Relaxed structures: P42/mnm TaO2(100) on I41/a CaWO4(101)

7 cells of TaO2(100) on 3 of CaWO4(101), with [021] along [1-3-1]; the film is strained by +1.4% and −3.0% in the plane and +1.3% along its normal. The learned potential PET-MAD placed the film on the substrate, for up to three pairs of terminations. DFT then relaxed up to 6 Å on each side of the interface, with the rest of the substrate held and the rest of the film rigid, and the same atoms of each slab alone.

The interface (24 Ca, 166 O, 35 Ta and 24 W atoms), relaxed in r2SCAN+rVV10:
249
Lattice="7.8325 6.2051 0 -7.8325 6.2051 0 0 0 44.8" pbc="T T F"
O -3.692 5.567 6.89
O 1.53 5.567 6.89
O 6.751 5.567 6.89
O -1.957 3.325 7.32
O 3.264 3.325 7.32
Ca -5.159 7.339 7.31
Ca 0.062 7.339 7.31
Ca 5.284 7.339 7.31
O 0.653 9.53 7.32
O 0.736 2.44 7.809
O -1.875 8.645 7.809
O 3.347 8.645 7.809
W -2.649 4.766 8.079
W 2.572 4.766 8.079
W -0.039 10.971 8.079
O -6.483 5.862 8.417
O -1.261 5.862 8.417
O 3.961 5.862 8.417
O -3.842 7.161 9.142
O 1.379 7.161 9.142
O 6.601 7.16 9.142
W 0.024 2.209 9.407
W -2.587 8.414 9.407
W 2.635 8.414 9.407
O -3.504 4.371 9.627
O 1.718 4.371 9.627
O -0.893 10.576 9.627
O -0.842 3.603 10.129
O 4.38 3.603 10.129
O 1.769 9.808 10.129
O 1.319 1.637 10.504
O -1.292 7.842 10.504
O 3.93 7.842 10.504
Ca -5.224 5.795 10.57
Ca -0.003 5.795 10.57
Ca 5.219 5.795 10.57
Ca -2.612 3.281 11.73
Ca 2.609 3.281 11.73
Ca -0.001 9.486 11.73
O -1.256 1.261 11.807
O -3.866 7.466 11.807
O 1.355 7.466 11.807
O -1.793 5.5 12.21
O 3.429 5.5 12.21
O 0.818 11.706 12.21
O -4.404 4.721 12.572
O 0.818 4.721 12.572
O -1.793 10.927 12.572
W 0 0.712 12.942
W -2.611 6.918 12.942
W 2.611 6.918 12.942
O 1.26 1.944 13.273
O -1.351 8.149 13.273
O 3.87 8.149 13.273
O -1.26 3.133 13.795
O -3.871 9.338 13.795
O 1.351 9.338 13.795
W -5.222 4.364 14.126
W 0 4.364 14.126
W 5.222 4.364 14.126
O -3.429 6.56 14.496
O 1.793 6.56 14.496
O 7.014 6.56 14.496
O -6.04 5.781 14.857
O -0.818 5.781 14.857
O 4.404 5.781 14.857
O -3.962 3.821 15.28
O 1.26 3.821 15.28
Ca -5.222 8.016 15.31
Ca 0 8.016 15.31
Ca 5.222 8.016 15.31
O -1.351 10.027 15.28
O -1.26 3.452 16.525
O 3.962 3.452 16.525
Ca -2.611 5.463 16.494
Ca 2.611 5.463 16.494
O 1.351 9.658 16.525
Ca 0 11.668 16.494
O 0.818 1.492 16.948
O -1.793 7.698 16.948
O 3.429 7.697 16.948
O -4.404 6.919 17.309
O 0.818 6.919 17.309
O 6.04 6.918 17.309
W 0 2.909 17.679
W -2.611 9.115 17.679
W 2.611 9.115 17.679
O -3.962 4.141 18.009
O 1.26 4.141 18.009
O -1.351 10.346 18.009
O -6.481 5.33 18.532
O -1.26 5.33 18.532
O 3.962 5.33 18.532
W -5.222 6.561 18.863
W 0 6.561 18.863
W 5.222 6.561 18.863
O -0.818 2.552 19.233
O -3.429 8.758 19.233
O 1.793 8.758 19.233
O 1.793 1.773 19.594
O -0.818 7.979 19.594
O 4.403 7.978 19.594
Ca -2.568 4.016 19.991
Ca 2.592 3.987 20.012
O 1.264 6.048 20.024
O 6.456 6.022 20.047
O -4.001 6.006 20.068
Ca 0.01 10.197 20.093
Ca 0.023 1.46 21.235
O -1.222 5.686 21.163
O 3.854 5.663 21.179
O -6.464 5.687 21.278
Ca -2.596 7.646 21.281
Ca 2.614 7.715 21.264
O 0.778 3.743 21.54
O -1.859 9.876 21.545
O -4.252 3.657 21.55
O 3.358 2.733 22.006
O 0.765 9.095 22.181
W 5.119 5.036 22.282
W -5.044 5.101 22.253
W 0.05 5.199 22.336
O -1.596 2.571 22.581
O 6.37 6.231 22.815
O 1.131 6.623 22.817
O -3.819 6.278 22.855
O 1.192 1.506 23.307
O -1.355 7.615 23.339
O 3.91 7.453 23.361
W 2.442 2.75 23.555
O 4.242 4.51 23.707
O -0.957 4.832 23.689
O 2.038 10.761 23.721
W 0.143 8.509 23.767
W -2.4 1.944 24.009
O 1.611 4.282 23.953
Ca 0.234 12.051 24.405
O -0.618 9.928 24.735
Ca 2.67 6.117 24.763
Ca -2.408 6.162 24.821
O -2.862 3.405 24.991
O -4.59 8.429 25.084
O 6.354 7.157 25.269
O 0.926 7.699 25.277
O -6.045 6.348 25.83
O 0.519 2.816 26.021
O 4.921 4.892 26.117
O 3.918 7.382 26.116
O -1.692 7.964 26.136
O 2.527 10.121 26.104
O -0.558 5.547 26.165
Ta -1.637 9.809 26.603
Ta 3.957 9.16 26.811
Ta 2.054 1.773 26.86
Ta 0.509 4.329 27.092
Ta -0.01 7.317 27.147
Ta 5.474 6.504 27.214
Ta -5.099 5.482 27.337
O 1.511 6.043 27.524
O -0.803 11.537 27.473
O -3.203 4.7 27.637
O -4.09 7.225 27.61
O -2.178 2.221 27.708
O 2.353 3.651 27.696
O -0.002 9.194 27.692
O 0.723 1.475 28.315
O -2.691 9.465 28.276
O 2.929 8.611 28.357
O 4.156 5.909 28.502
O -1.353 6.777 28.497
O -0.57 4.108 28.582
O -6.177 4.903 28.698
Ta -0.981 2.172 29.338
Ta 3.551 4.034 29.323
Ta 2.333 6.831 29.283
Ta -3.128 7.705 29.335
Ta -0.036 12.197 29.303
Ta -2.196 5.158 29.409
Ta 1.198 9.177 29.358
O -2.613 3.304 30.279
O 1.929 4.965 30.257
O -3.792 5.945 30.313
O -4.827 8.562 30.282
O -0.415 10.313 30.272
O 0.771 7.468 30.43
O 6.298 6.764 30.45
O 3.543 7.245 30.839
O 0.206 2.772 30.854
O 4.638 4.537 30.883
O -0.966 5.393 30.912
O -6.568 6.363 30.86
O -2.067 8.091 30.931
O 2.387 9.814 30.892
Ta 1.769 1.875 31.846
Ta 0.65 4.534 31.846
Ta -4.945 5.421 31.846
Ta 5.125 6.307 31.846
Ta -0.469 7.194 31.846
Ta 4.006 8.967 31.846
Ta -1.588 9.853 31.846
O -2.246 1.854 32.855
O 2.229 3.627 32.855
O -3.365 4.514 32.855
O 6.705 5.4 32.855
O 1.111 6.287 32.855
O -4.484 7.173 32.855
O -0.008 8.946 32.855
O 0.577 1.425 33.385
O -0.542 4.084 33.385
O -6.137 4.971 33.385
O 3.934 5.857 33.385
O -1.661 6.744 33.385
O 2.815 8.517 33.385
O -2.78 9.403 33.385
Ta -1.047 2.311 34.343
Ta 3.429 4.084 34.343
Ta -2.166 4.971 34.343
Ta 2.31 6.744 34.343
Ta -3.285 7.63 34.343
Ta 1.191 9.403 34.343
Ta 0.072 12.062 34.343
O 2.872 2.291 35.305
O -2.723 3.178 35.305
O 1.753 4.95 35.305
O -3.842 5.837 35.305
O 6.229 6.723 35.305
O 0.634 7.61 35.305
O -0.485 10.269 35.305
O -0.067 2.679 36.093
O 4.408 4.452 36.093
O -1.186 5.338 36.093
O -6.781 6.225 36.093
O 3.289 7.111 36.093
O -2.305 7.998 36.093
O 2.17 9.771 36.093
Ta 1.691 1.846 36.724
Ta 0.572 4.505 36.724
Ta -5.023 5.392 36.724
Ta 5.048 6.278 36.724
Ta -0.547 7.164 36.724
Ta 3.929 8.937 36.724
Ta -1.666 9.824 36.724
O 1.575 3.365 37.928
O -4.02 4.251 37.928
O 6.05 5.137 37.928
O 0.456 6.024 37.928
O -5.139 6.91 37.928
O 4.931 7.797 37.928
O -0.663 8.683 37.928

The strained slab of P42/mnm TaO2(100) alone (70 O and 35 Ta atoms), relaxed in r2SCAN+rVV10:
105
Lattice="7.8325 6.2051 0 -7.8325 6.2051 0 0 0 25.6" pbc="T T F"
O -0.069 5.526 6.576
O 0.688 2.879 6.812
O -4.68 3.956 6.873
O -5.778 6.385 6.935
O 4.345 7.185 6.904
O 5.403 4.682 6.962
O -1.644 8.037 6.961
Ta 1.817 1.804 7.836
Ta 4.064 8.815 7.803
Ta -0.244 6.915 7.858
Ta -1.604 9.584 8.013
Ta 0.671 4.473 8.081
Ta 5.532 6.245 8.238
Ta -4.649 5.404 8.292
O -2.027 1.975 8.623
O 1.511 6.245 8.563
O -4.267 7.341 8.647
O 0.206 8.828 8.613
O 2.459 3.567 8.665
O -3.032 4.275 8.675
O -0.725 11.269 8.693
O 0.72 1.302 9.269
O -1.481 6.613 9.326
O 2.947 8.425 9.264
O 4.184 5.775 9.435
O -0.462 3.946 9.481
O -5.965 4.834 9.474
O -2.76 9.314 9.464
Ta 2.432 6.674 10.346
Ta -3.149 7.362 10.34
Ta -0.944 2.026 10.351
Ta 3.413 4.073 10.412
Ta -2.164 4.966 10.367
Ta 1.302 9.115 10.357
Ta 0.099 12.044 10.36
O -2.548 3.058 11.296
O 0.754 7.474 11.329
O -4.804 8.472 11.263
O -0.272 10.142 11.289
O 1.87 4.887 11.36
O -3.705 5.759 11.489
O 6.381 6.571 11.47
O 0.256 2.619 11.844
O 2.486 9.714 11.843
O 4.711 4.386 11.854
O -0.908 5.285 11.896
O -6.465 6.202 11.854
O 3.593 7.072 11.905
O -2.001 7.962 11.865
Ta 1.81 1.726 12.874
Ta 0.691 4.385 12.874
Ta -4.904 5.271 12.874
Ta 5.167 6.158 12.874
Ta -0.428 7.044 12.874
Ta 4.048 8.817 12.874
Ta -1.547 9.704 12.874
O 2.271 3.478 13.883
O -3.324 4.364 13.883
O 1.152 6.137 13.883
O -4.443 7.023 13.883
O 5.627 7.91 13.883
O 0.033 8.796 13.883
O -1.086 11.456 13.883
O 0.618 1.276 14.413
O -0.501 3.935 14.413
O 3.975 5.708 14.413
O -1.62 6.594 14.413
O 2.856 8.367 14.413
O -2.739 9.254 14.413
O 1.737 11.027 14.413
Ta -1.006 2.162 15.371
Ta 3.47 3.935 15.371
Ta -2.125 4.821 15.371
Ta 2.351 6.594 15.371
Ta -3.244 7.48 15.371
Ta 1.232 9.253 15.371
Ta 0.113 11.913 15.371
O -2.681 3.028 16.333
O 1.794 4.801 16.333
O -3.8 5.688 16.333
O 6.27 6.574 16.333
O 0.675 7.46 16.333
O -4.919 8.347 16.333
O -0.444 10.12 16.333
O -0.026 2.529 17.121
O 4.449 4.302 17.121
O -1.145 5.189 17.121
O -6.74 6.075 17.121
O 3.331 6.962 17.121
O -2.264 7.848 17.121
O 2.212 9.621 17.121
Ta 1.732 1.696 17.752
Ta 0.613 4.356 17.752
Ta -4.982 5.242 17.752
Ta 5.089 6.128 17.752
Ta -0.506 7.015 17.752
Ta 3.97 8.788 17.752
Ta -1.625 9.674 17.752
O 1.616 3.215 18.956
O -3.979 4.101 18.956
O 6.091 4.988 18.956
O 0.497 5.874 18.956
O -5.098 6.761 18.956
O 4.973 7.647 18.956
O -0.622 8.534 18.956
